Relaxed structures: MgZn3P2S

In MgZn3P2S, every P atom was replaced by Sb or Bi. Each began in the structure of MgZn3P2S, and the atoms and the lattice relaxed within its symmetry.

MgZn3P2S (P4/mmm), unstable to distortion according to a learned potential, relaxed in r2SCAN (our DFT code):
{"group": "P4/mmm", "cell": {"a": 5.159, "c": 4.905}, "sites": [["Mg", "1d", 0.5, 0.5, 0.5], ["P", "2e", 0, 0.5, 0.5], ["S", "1c", 0.5, 0.5, 0], ["Zn", "1b", 0, 0, 0.5], ["Zn", "2f", 0, 0.5, 0]]}

MgZn3P2S (P4/mmm), unstable to distortion according to a learned potential, relaxed in PBE (our DFT code):
{"group": "P4/mmm", "cell": {"a": 5.192, "c": 4.957}, "sites": [["Mg", "1d", 0.5, 0.5, 0.5], ["P", "2e", 0, 0.5, 0.5], ["S", "1c", 0.5, 0.5, 0], ["Zn", "1b", 0, 0, 0.5], ["Zn", "2f", 0, 0.5, 0]]}

MgZn3P2S (P4/mmm), unstable to distortion according to a learned potential, relaxed in LDA (SIESTA):
{"group": "P4/mmm", "cell": {"a": 5.074, "c": 4.886}, "sites": [["Mg", "1d", 0.5, 0.5, 0.5], ["P", "2e", 0, 0.5, 0.5], ["S", "1c", 0.5, 0.5, 0], ["Zn", "1b", 0, 0, 0.5], ["Zn", "2f", 0, 0.5, 0]]}

MgZn3Sb2S (P4/mmm), unstable to distortion according to a learned potential, relaxed in PBE (our DFT code):
{"group": "P4/mmm", "cell": {"a": 5.685, "c": 5.355}, "sites": [["Mg", "1d", 0.5, 0.5, 0.5], ["S", "1c", 0.5, 0.5, 0], ["Sb", "2e", 0, 0.5, 0.5], ["Zn", "1b", 0, 0, 0.5], ["Zn", "2f", 0, 0.5, 0]]}

MgZn3Sb2S (P4/mmm), unstable to distortion according to a learned potential, relaxed in LDA (SIESTA):
{"group": "P4/mmm", "cell": {"a": 5.521, "c": 5.271}, "sites": [["Mg", "1d", 0.5, 0.5, 0.5], ["S", "1c", 0.5, 0.5, 0], ["Sb", "2e", 0, 0.5, 0.5], ["Zn", "1b", 0, 0, 0.5], ["Zn", "2f", 0, 0.5, 0]]}

MgZn3Bi2S (P4/mmm), unstable to distortion according to a learned potential, relaxed in PBE (our DFT code):
{"group": "P4/mmm", "cell": {"a": 5.828, "c": 5.509}, "sites": [["Bi", "2e", 0, 0.5, 0.5], ["Mg", "1d", 0.5, 0.5, 0.5], ["S", "1c", 0.5, 0.5, 0], ["Zn", "1b", 0, 0, 0.5], ["Zn", "2f", 0, 0.5, 0]]}

MgZn3Bi2S (P4/mmm), unstable to distortion according to a learned potential, relaxed in LDA (SIESTA):
{"group": "P4/mmm", "cell": {"a": 5.659, "c": 5.426}, "sites": [["Bi", "2e", 0, 0.5, 0.5], ["Mg", "1d", 0.5, 0.5, 0.5], ["S", "1c", 0.5, 0.5, 0], ["Zn", "1b", 0, 0, 0.5], ["Zn", "2f", 0, 0.5, 0]]}
